Relaxed structures from a DFT study of gaseous HfO; name: hafnium monoxide

They can include metastable forms and fragments. An ion may have rearranged or come apart. Learned potentials proposed many of the starting structures.

The neutral form of HfO (1 Hf and 1 O atoms, singlet), relaxed in ωB97X-D3(BJ):
2
pbc="F F F"
Hf -0.171 -0.345 -0.771
O 0.171 0.345 0.771

The cation of HfO (1 Hf and 1 O atoms, charge +1, doublet), relaxed in ωB97X-D3(BJ):
2
pbc="F F F"
Hf -0.191 -0.32 -0.758
O 0.191 0.32 0.758

The anion of HfO (1 Hf and 1 O atoms, charge -1, doublet), relaxed in ωB97X-D3(BJ):
2
pbc="F F F"
Hf -0.162 -0.334 -0.81
O 0.162 0.334 0.81
